Relaxed structures from a DFT study of an adatom of O on free-standing monolayer 1T-PtSe2

They can include metastable forms and reference structures, such as a clean host or a free molecule. Learned potentials proposed many of the starting structures, and made any amorphous part.

A slab (OPt25Se50, charge -2), relaxed in r2SCAN+rVV10:
76
Lattice="18.4222 0 0 -9.2111 15.9541 0 0 0 19" pbc="T T F"
Se 7.37 10.182 7.243
Se 5.513 7.402 7.52
Se 9.228 7.402 7.52
Se 3.694 10.665 7.543
Se 11.047 10.665 7.543
Se 1.865 1.09 7.609
Se 5.525 1.059 7.613
Se 9.216 1.059 7.613
Se 12.876 1.09 7.609
Se 7.37 4.22 7.566
Se -0.006 4.257 7.626
Se 3.705 4.256 7.569
Se 11.036 4.256 7.569
Se 14.747 4.257 7.626
Se 1.849 7.445 7.567
Se 12.892 7.445 7.567
Se -1.841 7.461 7.567
Se -3.684 10.662 7.561
Se 0.002 10.662 7.561
Se -1.841 13.847 7.595
Se -5.532 13.857 7.604
Se 1.85 13.857 7.604
Se 16.582 1.087 7.726
Se 5.577 13.906 7.678
Se 9.164 13.906 7.678
Pt 5.534 9.542 8.809
Pt 9.207 9.542 8.809
Pt 3.678 0.009 8.948
Pt 7.37 0.004 8.935
Pt 11.063 0.009 8.948
Pt 1.85 3.217 8.924
Pt 5.528 3.191 8.915
Pt 9.213 3.191 8.915
Pt 12.891 3.217 8.924
Pt -3.684 6.406 8.907
Pt 0.002 6.406 8.908
Pt 3.683 6.381 8.895
Pt 7.37 6.371 8.85
Pt 11.058 6.381 8.894
Pt -5.535 9.59 8.871
Pt -1.841 9.593 8.885
Pt 1.854 9.59 8.871
Pt 7.371 12.742 8.853
Pt -3.689 12.775 8.909
Pt 0.008 12.775 8.909
Pt 3.71 12.778 8.907
Pt 11.031 12.778 8.906
Pt -0.012 0.048 9.04
Pt 14.753 0.048 9.04
Pt -1.841 3.226 8.994
Se 7.371 8.503 10.136
Se 5.588 11.664 10.126
Se 9.153 11.664 10.126
Se 5.532 5.335 10.206
Se 9.209 5.335 10.206
Se -3.689 8.54 10.207
Se 0.008 8.54 10.207
Se 3.691 8.535 10.202
Se 11.05 8.535 10.202
Se -5.534 11.696 10.213
Se -1.841 11.704 10.224
Se 1.853 11.696 10.213
Se 7.37 2.134 10.254
Se 0.034 2.198 10.313
Se 3.683 2.151 10.255
Se 11.058 2.151 10.255
Se 14.707 2.198 10.313
Se 1.822 5.342 10.258
Se 12.919 5.342 10.258
Se -1.841 5.387 10.264
Se -7.364 14.881 10.281
Se -3.684 14.885 10.26
Se 0.003 14.885 10.26
Se 3.683 14.881 10.281
Se 7.37 15.283 10.619
O 16.582 0.574 11.757

A slab (OPt25Se50), relaxed in rev-vdW-DF2:
76
Lattice="18.5935 0 0 -9.2967 16.1024 0 0 0 19" pbc="T T F"
Se 7.443 10.722 7.845
Se 11.151 10.722 7.845
Se 3.715 4.255 7.942
Se 7.426 4.254 7.934
Se 11.168 4.254 7.934
Se 14.879 4.255 7.944
Se -1.856 7.523 7.893
Se 1.856 7.523 7.893
Se 5.587 7.494 7.863
Se 9.297 7.477 7.865
Se 13.007 7.494 7.863
Se -3.72 10.752 7.88
Se 0 10.757 7.894
Se 3.72 10.752 7.88
Se -1.864 13.972 7.933
Se 1.863 13.972 7.933
Se 9.297 13.993 7.948
Se 5.537 1.064 7.996
Se 9.297 1.065 7.954
Se 13.057 1.064 7.996
Se 0 4.316 7.998
Se -5.583 13.99 7.955
Se 5.583 13.99 7.955
Se 1.768 1.07 8.166
Se 16.826 1.071 8.167
Pt 7.438 6.427 9.211
Pt 11.155 6.427 9.212
Pt 3.728 6.451 9.211
Pt 14.865 6.451 9.212
Pt 9.297 9.637 9.174
Pt -1.864 9.678 9.212
Pt 1.864 9.678 9.211
Pt 5.582 9.653 9.183
Pt 13.012 9.653 9.184
Pt 7.432 12.844 9.224
Pt 11.161 12.844 9.225
Pt -3.722 12.882 9.244
Pt 0 12.889 9.244
Pt 3.721 12.882 9.244
Pt 5.567 3.213 9.297
Pt 9.297 3.209 9.27
Pt 13.026 3.212 9.298
Pt 0 6.491 9.259
Pt -1.865 16.101 9.282
Pt 1.865 16.101 9.282
Pt -1.843 3.281 9.382
Pt 1.844 3.282 9.381
Pt -5.596 16.092 9.36
Pt 5.596 16.092 9.36
Pt 9.297 15.94 9.475
Se -3.731 8.6 10.522
Se 3.731 8.6 10.522
Se 7.44 8.582 10.51
Se 11.154 8.582 10.51
Se -5.58 11.77 10.538
Se 5.58 11.77 10.538
Se 9.297 11.755 10.526
Se 7.439 2.146 10.613
Se 11.155 2.146 10.613
Se 5.578 5.393 10.563
Se 9.297 5.376 10.559
Se 13.016 5.392 10.564
Se -1.887 5.484 10.611
Se 1.887 5.484 10.61
Se 0 8.64 10.554
Se -1.862 11.805 10.556
Se 1.862 11.804 10.556
Se -3.703 15.002 10.615
Se 0 15.022 10.591
Se 3.703 15.002 10.615
Se 3.717 2.163 10.675
Se 14.876 2.162 10.676
Se -7.382 14.882 10.689
Se 7.382 14.882 10.689
Se 0.001 2.771 10.954
O 0.002 1.034 11.155
